Relaxed structures from a DFT study of one H2 molecule in fluorosilicate glass (SiOF) with 7% F (modelled as Si36F8O68)

They can include metastable forms, forms that only their symmetry keeps from distorting, and reference structures, such as a clean host or a free molecule. Many lattices were held, and may come from another functional. Learned potentials proposed many of the starting structures, and made any amorphous part.

A cell of the film with one added H2 (8 F, 2 H, 68 O and 36 Si atoms), relaxed in r2SCAN+rVV10:
114
Lattice="11.5914 -0.0916 -0.1831 -0.0939 12.4355 0.1593 -0.1826 0.161 11.8605" pbc="T T T"
O 5.051 0.046 -0.035
H 2.1 0.77 0.048
O 2.026 8.616 0.249
O 10.609 0.759 0.34
F 5.881 7.158 0.279
Si 0.821 7.527 0.257
Si 8.92 4.236 0.388
O 1.431 6.049 0.475
H 2.084 0.275 0.606
O 8.899 11.085 0.565
Si 10.427 11.583 0.591
Si 7.427 10.494 0.742
Si 2.822 5.305 0.756
O 7.801 3.238 0.986
O 7.511 8.947 1.21
Si 6.244 3 1.285
O 2.527 3.803 1.264
O 11.406 7.797 1.279
Si 5.529 0.062 1.516
O 9.504 5.134 1.59
Si 6.56 7.703 1.599
O 6.569 11.349 1.832
O 6.117 1.518 1.874
F 3.585 6.099 1.898
O 11.101 11.173 1.992
O 7.392 6.508 2.281
F 5.748 4.031 2.376
F 0.848 2.244 2.482
O 5.413 8.159 2.635
Si 2.125 3.159 2.683
O 4.188 12.26 2.678
Si 8.79 5.922 2.818
Si 11.224 7.69 2.884
O 3.352 2.258 3.2
O 9.754 7.134 3.237
Si 10.736 10.652 3.469
O 11.266 9.135 3.576
Si 3.69 0.765 3.707
O 1.758 4.33 3.709
O 0.769 6.801 3.676
O 9.143 10.849 3.748
O 8.587 4.97 4.11
O 2.324 0.12 4.228
Si 5.265 7.869 4.212
Si 0.962 5.45 4.542
F 5.305 6.317 4.511
O 3.867 8.445 4.75
O 11.12 4.778 4.787
O -0.103 11.567 4.814
O 6.816 11.738 4.768
O 4.784 0.81 4.899
O 6.511 8.57 4.969
Si 8.362 11.362 5.08
Si 9.616 4.431 5.25
O 9.462 2.832 5.348
Si 1.388 11.644 5.403
O 9.229 0.199 5.524
O 2.019 10.163 5.481
Si 5.523 12.016 5.702
O 4.567 10.722 5.825
O 1.836 5.783 5.855
Si 3.458 9.549 5.855
O 8.33 10.124 6.135
Si 9.613 1.546 6.311
Si 7.432 8.793 6.269
O 8.367 7.512 6.452
O 9.333 5.117 6.692
O 11.128 1.503 6.879
O 1.394 12.293 6.875
O 3.007 3.816 7.242
O 6.034 12.384 7.185
Si 2.21 5.215 7.309
O 3.367 8.86 7.305
O 8.563 1.702 7.513
Si 8.92 6.444 7.519
F 6.496 8.958 7.539
Si 0.727 0.787 7.8
O 4.378 1.645 7.892
F 0.858 4.942 8.109
O 3.059 6.34 8.094
Si 3.186 2.629 8.341
O 10.162 7.108 8.294
O 1.039 7.993 8.284
Si 5.485 0.575 8.363
O 1.812 1.793 8.44
Si 2.657 7.889 8.372
O 7.755 6.122 8.591
Si 8.053 2.023 8.988
Si 11.268 8.047 8.965
O 10.855 9.625 8.991
O -0.022 12.28 9.097
O 6.653 1.261 9.244
O 7.833 3.597 9.16
O 4.72 11.861 9.448
O 3.59 3.309 9.748
Si 7.313 5.026 9.68
O 5.703 4.991 9.82
O 3.126 8.313 9.853
Si 0.061 10.916 9.941
O 9.147 1.528 10.06
O 1.616 10.474 10.094
F 0.066 2.316 10.496
Si 4.519 4.268 10.654
O -0.12 7.691 10.694
Si 2.624 9.467 10.873
Si 4.964 11.387 10.969
Si 10.284 2.05 11.076
O 8.05 5.321 11.103
O 6.455 10.778 11.182
O 11.027 11.055 11.224
O 3.567 5.396 11.309
O 3.896 10.267 11.411
O 9.943 3.505 11.663
O 5.187 3.359 11.815

A cell of the film with one added H2 (8 F, 2 H, 68 O and 36 Si atoms), relaxed in r2SCAN+rVV10:
114
Lattice="11.5914 -0.0916 -0.1831 -0.0939 12.4355 0.1593 -0.1826 0.161 11.8605" pbc="T T T"
O 5.007 0.039 -0.012
O 2.035 8.596 0.242
O 10.679 0.763 0.292
F 5.918 7.196 0.264
Si 0.824 7.513 0.25
Si 8.919 4.234 0.39
O 1.432 6.035 0.478
O 8.892 11.149 0.569
Si 10.438 11.595 0.581
Si 2.837 5.316 0.759
Si 7.432 10.531 0.758
O 7.802 3.23 0.981
O 7.537 8.982 1.22
Si 6.24 3.007 1.271
O 2.569 3.812 1.274
O 11.408 7.789 1.27
Si 5.507 0.072 1.532
O 9.497 5.132 1.594
Si 6.582 7.734 1.594
O 6.56 11.371 1.848
O 6.094 1.533 1.873
F 3.59 6.129 1.893
O 11.098 11.193 1.989
F 5.746 4.054 2.348
O 7.4 6.533 2.282
F 0.886 2.229 2.446
O 5.423 8.188 2.619
Si 2.141 3.166 2.684
O 4.177 12.273 2.707
Si 8.789 5.928 2.821
Si 11.227 7.694 2.877
O 3.365 2.277 3.231
O 9.761 7.134 3.239
Si 10.737 10.662 3.463
O 11.266 9.144 3.558
Si 3.691 0.783 3.738
O 1.734 4.33 3.699
O 0.773 6.811 3.675
O 9.144 10.862 3.746
O 8.581 4.974 4.111
Si 5.263 7.883 4.192
O 2.324 0.151 4.27
Si 0.956 5.457 4.539
F 5.289 6.328 4.473
O 3.867 8.462 4.729
O 11.112 4.794 4.791
O -0.1 11.57 4.811
O 6.82 11.747 4.777
O 4.793 0.822 4.922
O 6.51 8.567 4.963
Si 8.365 11.366 5.082
O 9.47 2.831 5.348
Si 9.611 4.433 5.25
Si 1.383 11.65 5.417
O 9.234 0.197 5.539
O 2.022 10.172 5.479
Si 5.528 12.021 5.715
O 1.839 5.781 5.848
Si 3.462 9.554 5.846
O 4.571 10.727 5.827
O 8.334 10.119 6.126
Si 9.608 1.551 6.321
Si 7.432 8.79 6.262
O 8.367 7.51 6.448
O 9.322 5.111 6.696
O 11.117 1.503 6.905
O 1.367 12.274 6.899
O 3.001 3.807 7.228
O 6.037 12.381 7.201
Si 2.213 5.212 7.301
O 3.375 8.851 7.29
O 8.548 1.715 7.512
Si 8.921 6.444 7.517
F 6.496 8.958 7.532
Si 0.717 0.784 7.821
O 4.374 1.643 7.894
F 0.863 4.947 8.106
O 3.073 6.332 8.084
Si 3.182 2.63 8.337
O 10.173 7.103 8.28
O 1.051 7.979 8.272
Si 5.482 0.578 8.373
O 1.812 1.789 8.442
Si 2.669 7.881 8.36
O 7.762 6.137 8.599
H 8.529 11.199 8.66
Si 8.043 2.033 8.989
Si 11.281 8.036 8.954
O 10.877 9.615 8.977
O -0.026 12.283 9.127
O 7.83 3.609 9.156
O 6.641 1.279 9.254
H 8.218 11.209 9.338
O 4.716 11.869 9.463
O 3.588 3.328 9.735
Si 7.314 5.037 9.681
O 5.704 5.008 9.812
O 3.133 8.31 9.841
Si 0.063 10.903 9.947
O 9.133 1.541 10.066
O 1.622 10.473 10.105
F 0.047 2.369 10.43
Si 4.52 4.28 10.643
O -0.11 7.677 10.684
Si 2.63 9.454 10.869
Si 10.294 2.068 11.05
Si 4.953 11.392 10.984
O 8.048 5.322 11.108
O 6.453 10.807 11.202
O 11.017 11.015 11.23
O 3.578 5.41 11.31
O 3.905 10.248 11.411
O 9.947 3.509 11.669
O 5.194 3.361 11.793

A cell of the film with one added H2 (8 F, 2 H, 68 O and 36 Si atoms), relaxed in r2SCAN+rVV10:
114
Lattice="11.5914 -0.0916 -0.1831 -0.0939 12.4355 0.1593 -0.1826 0.161 11.8605" pbc="T T T"
O 4.998 0.037 -0.004
O 10.76 0.741 0.233
Si 0.818 7.512 0.244
O 2.036 8.586 0.238
F 5.932 7.213 0.259
Si 8.916 4.231 0.396
O 1.417 6.028 0.463
O 8.893 11.181 0.565
Si 10.452 11.585 0.569
Si 2.822 5.311 0.751
Si 7.438 10.547 0.755
O 7.772 3.26 0.987
O 7.55 8.998 1.222
Si 6.216 3.016 1.277
O 2.556 3.809 1.274
O 11.406 7.786 1.269
Si 5.504 0.074 1.538
O 9.502 5.131 1.596
Si 6.595 7.747 1.591
O 6.565 11.382 1.849
O 6.089 1.538 1.878
F 3.573 6.131 1.882
O 11.091 11.195 1.99
O 7.409 6.54 2.275
F 5.708 4.058 2.353
F 0.882 2.231 2.467
O 5.434 8.194 2.617
H 9.012 1.37 2.714
H 9.754 1.434 2.696
Si 2.143 3.166 2.69
O 4.177 12.27 2.716
Si 8.793 5.927 2.821
Si 11.23 7.691 2.876
O 3.368 2.276 3.229
O 9.765 7.131 3.244
Si 10.737 10.658 3.464
O 11.275 9.143 3.554
Si 3.696 0.785 3.747
O 1.747 4.332 3.707
O 0.775 6.806 3.674
O 9.146 10.838 3.762
O 8.579 4.969 4.109
Si 5.272 7.888 4.19
O 2.331 0.164 4.297
Si 0.954 5.454 4.539
F 5.307 6.334 4.474
O 3.872 8.461 4.725
O 11.11 4.78 4.779
O -0.096 11.574 4.804
O 6.827 11.745 4.784
O 4.806 0.826 4.924
O 6.514 8.579 4.962
Si 8.372 11.358 5.095
Si 9.61 4.428 5.249
O 9.464 2.828 5.366
Si 1.382 11.649 5.424
O 9.242 0.19 5.545
O 2.024 10.171 5.472
Si 5.533 12.019 5.717
Si 3.462 9.553 5.842
O 4.57 10.729 5.822
O 1.824 5.783 5.855
O 8.331 10.12 6.149
Si 9.609 1.543 6.33
Si 7.429 8.791 6.268
O 8.36 7.507 6.445
O 9.327 5.113 6.691
O 11.117 1.499 6.915
O 1.351 12.251 6.915
O 2.992 3.804 7.221
O 6.034 12.369 7.209
Si 2.208 5.21 7.304
O 3.373 8.85 7.285
O 8.548 1.694 7.524
Si 8.919 6.443 7.514
F 6.488 8.948 7.535
Si 0.713 0.776 7.833
O 4.373 1.642 7.885
F 0.864 4.944 8.119
O 3.076 6.329 8.08
Si 3.181 2.627 8.33
O 10.17 7.104 8.275
O 1.053 7.974 8.273
Si 5.473 0.574 8.375
O 1.816 1.78 8.442
Si 2.671 7.878 8.356
O 7.76 6.129 8.594
Si 11.279 8.038 8.947
Si 8.035 2.025 8.995
O 10.875 9.618 8.956
O 7.83 3.602 9.154
O -0.026 12.289 9.154
O 6.632 1.274 9.257
O 4.702 11.872 9.47
O 3.59 3.329 9.725
Si 7.319 5.032 9.682
O 5.71 5.004 9.826
O 3.14 8.306 9.836
Si 0.064 10.891 9.947
O 9.115 1.526 10.08
O 1.623 10.461 10.098
F 0.012 2.431 10.368
Si 4.515 4.278 10.642
O -0.12 7.689 10.68
Si 2.633 9.447 10.867
Si 10.298 2.064 11.031
Si 4.949 11.392 10.989
O 8.07 5.319 11.099
O 6.453 10.816 11.201
O 11.014 10.961 11.234
O 3.567 5.406 11.303
O 3.904 10.245 11.414
O 9.933 3.479 11.698
O 5.17 3.354 11.798

A cell of the film with one added H2 (8 F, 2 H, 68 O and 36 Si atoms), relaxed in r2SCAN+rVV10:
114
Lattice="11.5914 -0.0916 -0.1831 -0.0939 12.4355 0.1593 -0.1826 0.161 11.8605" pbc="T T T"
O 5.008 0.04 -0.016
Si 0.816 7.515 0.247
O 2.029 8.595 0.246
O 10.668 0.755 0.295
F 5.905 7.207 0.275
Si 8.918 4.234 0.387
O 1.419 6.033 0.465
O 8.891 11.133 0.574
Si 10.434 11.585 0.579
Si 2.823 5.313 0.752
Si 7.427 10.526 0.764
O 7.796 3.243 0.989
Si 6.234 3.016 1.274
O 2.557 3.807 1.266
O 11.4 7.788 1.268
O 7.52 8.986 1.255
Si 5.506 0.077 1.529
O 9.505 5.135 1.586
Si 6.572 7.729 1.61
O 6.562 11.382 1.848
O 6.088 1.54 1.871
F 3.571 6.124 1.892
O 11.101 11.182 1.985
O 7.4 6.522 2.276
F 0.885 2.222 2.447
F 5.733 4.059 2.352
O 5.415 8.163 2.644
Si 2.139 3.161 2.678
O 4.176 12.273 2.702
Si 8.793 5.924 2.815
Si 11.226 7.692 2.876
O 3.365 2.276 3.226
O 9.759 7.132 3.239
Si 10.739 10.658 3.461
O 11.268 9.14 3.561
Si 3.695 0.783 3.736
O 1.736 4.327 3.693
O 0.775 6.808 3.669
O 9.147 10.857 3.746
O 8.587 4.967 4.103
Si 5.263 7.872 4.22
O 2.33 0.15 4.274
Si 0.961 5.456 4.533
F 5.304 6.32 4.517
O 11.118 4.794 4.788
O 3.863 8.447 4.751
O -0.097 11.572 4.804
O 6.823 11.737 4.781
O 4.8 0.821 4.917
O 6.504 8.574 4.984
Si 8.371 11.361 5.084
Si 9.617 4.429 5.243
O 9.479 2.827 5.338
Si 1.384 11.649 5.416
O 9.238 0.196 5.534
O 2.019 10.168 5.479
Si 5.529 12.017 5.713
O 1.849 5.779 5.84
O 4.566 10.728 5.822
Si 3.458 9.554 5.854
O 8.345 10.117 6.132
Si 9.611 1.55 6.315
Si 7.44 8.791 6.273
O 8.368 7.505 6.446
O 9.327 5.105 6.689
O 11.118 1.504 6.906
O 1.366 12.272 6.898
O 3.015 3.81 7.226
O 6.035 12.371 7.202
Si 2.223 5.213 7.294
O 3.373 8.866 7.305
O 8.544 1.72 7.5
Si 8.925 6.436 7.512
F 6.52 8.964 7.554
Si 0.72 0.786 7.819
O 4.388 1.646 7.904
F 0.871 4.943 8.096
O 3.076 6.338 8.077
Si 3.191 2.632 8.335
O 10.176 7.099 8.274
O 1.05 7.98 8.275
Si 5.487 0.569 8.377
O 1.819 1.792 8.433
Si 2.667 7.883 8.365
O 7.763 6.117 8.587
Si 11.275 8.042 8.949
Si 8.051 2.024 8.985
O 10.875 9.624 8.961
O -0.017 12.289 9.131
O 7.82 3.594 9.171
O 6.661 1.249 9.256
O 4.716 11.862 9.464
O 3.587 3.332 9.735
Si 7.313 5.031 9.68
O 5.702 5.014 9.813
O 3.13 8.303 9.849
Si 0.063 10.903 9.942
O 9.162 1.531 10.041
O 1.619 10.466 10.104
H 8.173 8.759 10.171
F 0.071 2.367 10.46
Si 4.518 4.286 10.642
H 8.569 8.326 10.63
O -0.122 7.691 10.682
Si 2.627 9.451 10.873
Si 4.952 11.387 10.986
Si 10.302 2.06 11.05
O 8.051 5.323 11.103
O 6.449 10.796 11.207
O 11.01 11.012 11.223
O 3.571 5.413 11.307
O 3.9 10.248 11.416
O 9.936 3.498 11.665
O 5.192 3.37 11.794

A cell of the film with one added H2 (8 F, 2 H, 68 O and 36 Si atoms), relaxed in r2SCAN+rVV10:
114
Lattice="11.5914 -0.0916 -0.1831 -0.0939 12.4355 0.1593 -0.1826 0.161 11.8605" pbc="T T T"
O 5.048 0.028 -0.028
O 10.66 0.791 0.276
F 5.948 7.201 0.287
Si 0.871 7.489 0.27
O 2.109 8.541 0.263
Si 8.95 4.264 0.363
O 1.445 6 0.517
O 8.943 11.126 0.587
Si 10.472 11.622 0.596
Si 2.865 5.288 0.748
Si 7.474 10.528 0.772
O 7.843 3.263 0.98
O 2.635 3.76 1.22
Si 6.28 3.035 1.258
O 11.453 7.807 1.273
O 7.563 8.985 1.255
Si 5.548 0.088 1.516
O 9.55 5.159 1.561
Si 6.614 7.73 1.619
O 6.132 1.553 1.838
O 6.603 11.391 1.846
F 3.634 6.084 1.885
O 11.134 11.274 2.018
O 7.445 6.529 2.293
F 0.884 2.271 2.436
F 5.777 4.061 2.35
Si 2.164 3.18 2.647
O 5.454 8.17 2.648
O 4.215 12.301 2.688
Si 8.848 5.932 2.807
Si 11.265 7.733 2.88
O 9.811 7.141 3.237
O 3.349 2.278 3.255
O 11.273 9.189 3.543
Si 10.75 10.708 3.473
O 1.776 4.428 3.567
Si 3.704 0.778 3.73
O 0.833 6.894 3.705
O 9.155 10.895 3.742
O 8.661 4.962 4.089
O 2.356 0.087 4.237
Si 5.284 7.88 4.223
Si 1.032 5.502 4.499
F 5.316 6.328 4.52
O 3.88 8.462 4.738
O 11.195 4.833 4.77
O -0.094 11.59 4.845
O 6.82 11.747 4.769
O 4.795 0.826 4.926
O 6.523 8.573 4.998
Si 8.37 11.387 5.078
Si 9.7 4.451 5.233
O 9.596 2.846 5.338
H 0.97 2.472 5.354
Si 1.402 11.645 5.426
O 9.222 0.23 5.527
H 1.688 2.563 5.526
O 2.016 10.155 5.514
Si 5.532 12.022 5.712
O 1.958 5.756 5.794
O 4.568 10.735 5.822
Si 3.469 9.553 5.856
O 8.356 10.143 6.125
Si 9.62 1.567 6.323
Si 7.47 8.805 6.277
O 8.421 7.533 6.448
O 9.393 5.134 6.672
O 1.402 12.303 6.894
O 11.087 1.456 6.989
O 3.098 3.81 7.23
O 6.056 12.364 7.197
Si 2.287 5.203 7.263
O 3.41 8.853 7.302
O 8.504 1.797 7.453
Si 8.973 6.454 7.507
F 6.556 8.97 7.563
Si 0.751 0.785 7.84
O 4.413 1.623 7.929
F 0.91 4.927 8.018
O 3.108 6.331 8.073
Si 3.23 2.631 8.344
O 10.207 7.113 8.3
O 1.088 7.984 8.287
Si 5.522 0.548 8.385
O 1.839 1.822 8.424
Si 2.706 7.876 8.367
O 7.8 6.119 8.566
Si 8.066 2.042 8.967
Si 11.322 8.037 8.977
O 10.918 9.617 9.027
O 7.811 3.599 9.203
O 0.073 12.271 9.167
O 6.704 1.225 9.258
O 4.761 11.829 9.464
O 3.624 3.332 9.742
Si 7.328 5.056 9.673
O 5.716 5.056 9.79
O 3.188 8.288 9.846
O 9.231 1.555 9.967
Si 0.128 10.896 9.991
O 1.676 10.438 10.149
F 0.131 2.384 10.476
Si 4.548 4.311 10.627
O -0.055 7.658 10.698
Si 2.694 9.417 10.894
Si 10.334 2.087 11.017
Si 5.004 11.365 10.989
O 8.062 5.359 11.097
O 6.508 10.794 11.208
O 3.587 5.432 11.283
O 11.083 11.037 11.269
O 3.967 10.216 11.432
O 9.957 3.533 11.609
O 5.246 3.41 11.777

A cell of the film with one added H2 (8 F, 2 H, 68 O and 36 Si atoms), relaxed in r2SCAN+rVV10:
114
Lattice="11.5914 -0.0916 -0.1831 -0.0939 12.4355 0.1593 -0.1826 0.161 11.8605" pbc="T T T"
O 4.958 0.02 -0.031
Si 0.77 7.502 0.234
O 1.982 8.583 0.231
O 10.619 0.746 0.291
F 5.856 7.17 0.252
Si 8.866 4.213 0.379
O 1.375 6.02 0.452
O 8.841 11.122 0.562
Si 10.384 11.576 0.573
Si 2.776 5.297 0.738
Si 7.378 10.506 0.738
O 7.75 3.21 0.976
O 7.478 8.956 1.2
Si 6.189 2.985 1.267
O 2.506 3.792 1.25
O 11.355 7.773 1.257
Si 5.455 0.048 1.515
O 9.449 5.111 1.581
Si 6.526 7.708 1.578
O 6.503 11.343 1.829
O 6.048 1.506 1.859
F 3.524 6.106 1.88
O 11.047 11.171 1.979
O 7.348 6.507 2.261
F 0.83 2.208 2.427
F 5.696 4.024 2.353
O 5.37 8.158 2.609
Si 2.085 3.145 2.661
O 4.122 12.251 2.687
Si 8.739 5.909 2.805
Si 11.175 7.675 2.863
O 3.311 2.257 3.205
O 9.708 7.117 3.222
O 11.215 9.123 3.549
Si 10.684 10.641 3.453
Si 3.639 0.764 3.717
O 1.682 4.308 3.679
O 0.721 6.79 3.659
O 9.092 10.837 3.735
O 8.527 4.96 4.099
Si 5.216 7.866 4.185
O 2.271 0.135 4.254
Si 0.903 5.434 4.52
F 5.252 6.313 4.482
O 3.819 8.443 4.722
O 11.059 4.772 4.769
O -0.154 11.553 4.799
O 6.767 11.727 4.762
O 4.742 0.807 4.9
O 6.463 8.562 4.945
Si 8.313 11.348 5.069
Si 9.558 4.418 5.237
O 9.416 2.817 5.335
Si 1.331 11.633 5.4
O 9.181 0.184 5.514
O 1.97 10.154 5.457
Si 5.475 12.007 5.697
O 1.788 5.755 5.829
Si 3.408 9.54 5.833
O 4.515 10.716 5.81
H 6.147 4.07 5.921
O 8.283 10.106 6.12
Si 9.559 1.533 6.301
Si 7.378 8.779 6.25
H 6.512 3.683 6.444
O 8.301 7.491 6.438
O 9.283 5.101 6.682
O 11.069 1.484 6.881
O 1.32 12.254 6.884
O 2.961 3.797 7.222
O 5.984 12.365 7.184
Si 2.162 5.195 7.285
O 3.317 8.845 7.279
O 8.501 1.693 7.497
Si 8.866 6.428 7.505
F 6.435 8.952 7.514
Si 0.669 0.769 7.801
O 4.332 1.633 7.89
F 0.811 4.924 8.088
O 3.012 6.324 8.065
Si 3.136 2.616 8.327
O 10.11 7.101 8.269
Si 2.607 7.872 8.344
O 0.989 7.976 8.256
Si 5.435 0.559 8.36
O 1.764 1.777 8.419
O 7.711 6.107 8.588
Si 11.22 8.033 8.94
Si 8.003 2.006 8.978
O 10.813 9.613 8.966
O -0.073 12.275 9.113
O 6.605 1.242 9.241
O 7.783 3.579 9.155
O 4.664 11.85 9.445
O 3.531 3.306 9.733
Si 7.262 5.009 9.67
O 5.651 4.978 9.798
O 3.072 8.293 9.827
Si 0.011 10.895 9.935
O 9.103 1.511 10.043
O 1.567 10.457 10.092
F 0.014 2.35 10.443
Si 4.468 4.26 10.635
O -0.167 7.675 10.669
Si 2.576 9.439 10.856
Si 10.249 2.046 11.042
Si 4.905 11.372 10.966
O 7.991 5.3 11.099
O 6.404 10.786 11.18
O 10.966 11.008 11.217
O 3.527 5.395 11.296
O 3.854 10.231 11.394
O 9.889 3.487 11.652
O 5.14 3.347 11.792

A cell of the film with one added H2 (8 F, 2 H, 68 O and 36 Si atoms), relaxed in r2SCAN+rVV10:
114
Lattice="11.8931 -0.1358 -0.2051 -0.1372 11.8298 0.1637 -0.206 0.1629 12.0272" pbc="T T T"
F 10.073 0.405 0.014
O 5.882 3.294 0.047
O 11.1 3.783 0.188
Si 0.644 3.228 0.661
O 0.46 1.631 0.815
O 7.133 8.008 0.845
H 10.113 8.362 0.841
F 3.132 11.763 0.797
H 10.12 9.037 1.158
O 6.105 5.604 1.284
O 2.346 7.024 1.328
Si 5.576 4.078 1.424
O 3.988 4.043 1.769
O 1.302 3.884 1.963
Si 6.574 6.992 1.959
Si 3.332 11.422 2.321
O 4.255 10.1 2.425
O 6.401 3.35 2.607
O 5.279 7.664 2.643
F 9.885 2.123 2.789
Si 2.691 4.091 2.754
O 4.17 0.867 2.867
Si 2.076 6.97 2.917
O 1.904 11.122 2.984
O 11.656 0.327 3.103
O 7.724 6.727 3.07
O 0.499 7.178 3.199
Si 4.381 8.782 3.361
O 11.673 9.561 3.395
O 2.604 5.541 3.468
O 2.918 8.155 3.645
O 2.761 2.899 3.845
Si 10.56 1.202 3.88
Si 11.564 8.051 3.95
Si 0.577 11.062 3.884
O 10.021 7.611 4.022
Si 3.835 1.742 4.199
Si 6.535 3.019 4.169
O 7.633 1.884 4.42
Si 8.469 7.37 4.359
O 9.499 0.188 4.582
O 7.732 8.756 4.73
O 5.144 2.477 4.759
O 5.08 9.192 4.761
O 6.818 11.172 4.858
O 11.225 2.144 4.989
O 6.957 4.343 4.976
Si 8.002 0.495 5.122
O 3.301 0.747 5.329
Si 6.525 9.649 5.295
O 0.941 11.209 5.463
O 0.404 8.159 5.588
F 9.463 4.08 5.679
O 8.349 6.405 5.658
Si 8.109 4.848 5.975
Si 2.04 0.306 6.228
O 0.581 4.159 6.517
Si 0.057 2.628 6.582
O 7.944 0.624 6.726
O 1.311 1.632 6.767
F 6.483 9.54 6.873
Si 0.254 8.117 7.18
O 10.757 8.732 7.363
O 7.728 4.496 7.492
O 2.696 5.466 7.492
O 10.968 2.308 7.639
Si 1.091 5.192 7.638
O 0.253 6.566 7.604
O 2.464 11.299 7.631
F 11.301 11.211 7.813
O 1.48 8.855 7.929
O 5.201 4.747 8.147
Si 8.229 0.035 8.195
O 8.89 10.446 8.234
Si 10.419 9.972 8.328
Si 3.872 5.529 8.613
Si 2.297 10.07 8.635
Si 6.699 4.585 8.732
F 9.37 6.815 8.694
O 4.289 7.05 8.898
O 9.108 1.102 9.017
Si 10.4 2.06 9.112
O 0.853 4.52 9.099
O 3.764 9.564 9.05
O 6.734 11.655 9.201
O 7.133 5.875 9.625
O 6.769 3.266 9.662
O 9.964 3.469 9.78
O 10.867 9.663 9.845
Si 4.236 8.293 9.918
O 3.293 4.867 9.989
Si 8.518 6.625 10.012
O 1.503 10.515 9.97
O 11.441 1.302 10.112
Si 1.732 4.796 10.429
O 8.233 8.082 10.623
O 5.674 8.542 10.558
Si 6.422 11.645 10.79
Si 0.312 10.034 10.945
O 9.369 5.713 11.034
F 4.872 11.391 10.966
O 1.268 6.206 11.075
O 3.194 8.006 11.118
Si 6.91 2.835 11.226
Si 9.637 4.126 11.227
O 6.9 1.225 11.32
Si 7.012 8.812 11.399
O 1.469 3.609 11.462
O 7.225 10.417 11.49
Si 11.391 0.676 11.61
O 0.705 8.68 11.719
O 8.304 3.421 11.82
Si 1.827 7.526 11.818
O 0.012 11.178 12.04

A cell of the film with one added H2 (8 F, 2 H, 68 O and 36 Si atoms), relaxed in r2SCAN+rVV10:
114
Lattice="11.8931 -0.1358 -0.2051 -0.1372 11.8298 0.1637 -0.206 0.1629 12.0272" pbc="T T T"
F 10.071 0.436 -0.021
O 5.89 3.287 0.055
O 11.11 3.77 0.182
Si 0.652 3.216 0.66
O 0.47 1.617 0.807
F 3.135 11.742 0.796
O 7.131 8.009 0.866
O 6.099 5.601 1.284
O 2.351 7.023 1.331
Si 5.578 4.073 1.429
O 3.99 4.03 1.772
O 1.304 3.871 1.966
Si 6.571 6.982 1.971
H 8.546 10.461 1.998
Si 3.333 11.408 2.321
O 4.255 10.087 2.433
H 9.094 10.273 2.467
O 6.406 3.355 2.615
O 5.279 7.651 2.662
F 9.881 2.11 2.793
Si 2.692 4.079 2.756
O 4.17 0.856 2.864
Si 2.079 6.961 2.92
O 1.904 11.112 2.981
O 11.653 0.313 3.102
O 7.722 6.706 3.079
O 0.501 7.166 3.196
Si 4.381 8.772 3.373
O 11.674 9.548 3.391
O 2.607 5.53 3.468
O 2.917 8.145 3.655
O 2.761 2.887 3.847
Si 10.567 1.198 3.884
Si 11.566 8.038 3.947
Si 0.576 11.05 3.882
O 10.019 7.605 4.009
Si 3.835 1.729 4.198
Si 6.537 3.006 4.173
O 7.63 1.863 4.409
Si 8.473 7.348 4.364
O 9.517 0.195 4.616
O 5.144 2.464 4.758
O 7.728 8.722 4.755
O 5.08 9.188 4.772
O 6.84 11.149 4.864
O 11.253 2.15 4.972
O 6.961 4.32 4.996
Si 8.007 0.486 5.129
O 3.304 0.73 5.325
Si 6.529 9.633 5.308
O 0.941 11.198 5.461
O 0.405 8.14 5.585
F 9.464 4.037 5.693
O 8.379 6.374 5.657
Si 8.121 4.824 5.986
Si 2.042 0.294 6.226
O 0.599 4.154 6.518
Si 0.07 2.625 6.575
O 7.93 0.627 6.733
O 1.319 1.623 6.765
F 6.479 9.532 6.886
Si 0.257 8.106 7.178
O 10.76 8.725 7.352
O 7.74 4.494 7.508
O 2.705 5.467 7.499
O 10.973 2.304 7.627
Si 1.1 5.187 7.643
O 0.256 6.557 7.61
O 2.463 11.289 7.631
F 11.308 11.202 7.811
O 1.484 8.844 7.924
Si 8.234 0.029 8.194
O 5.21 4.746 8.153
O 8.893 10.441 8.217
Si 10.42 9.963 8.318
Si 3.881 5.527 8.62
Si 2.298 10.06 8.635
Si 6.706 4.582 8.742
F 9.359 6.837 8.699
O 4.298 7.048 8.908
O 9.125 1.089 9.012
Si 10.414 2.052 9.102
O 0.863 4.512 9.103
O 3.766 9.56 9.053
O 6.746 11.645 9.211
O 7.137 5.871 9.639
O 6.771 3.26 9.668
O 9.971 3.456 9.775
O 10.862 9.648 9.835
Si 4.236 8.292 9.925
O 3.301 4.866 9.996
Si 8.521 6.625 10.024
O 1.499 10.498 9.971
O 11.465 1.299 10.095
Si 1.741 4.79 10.434
O 5.67 8.538 10.575
O 8.234 8.075 10.651
Si 6.427 11.642 10.797
Si 0.304 10.021 10.941
O 9.386 5.704 11.025
F 4.875 11.394 10.966
O 1.27 6.198 11.082
O 3.183 8.008 11.118
Si 6.918 2.83 11.232
Si 9.647 4.117 11.222
O 6.909 1.22 11.328
Si 7.008 8.806 11.417
O 1.483 3.601 11.466
O 7.22 10.412 11.505
Si 11.396 0.675 11.594
O 0.692 8.67 11.725
O 8.311 3.421 11.82
Si 1.822 7.522 11.822
O -0.006 11.167 12.031
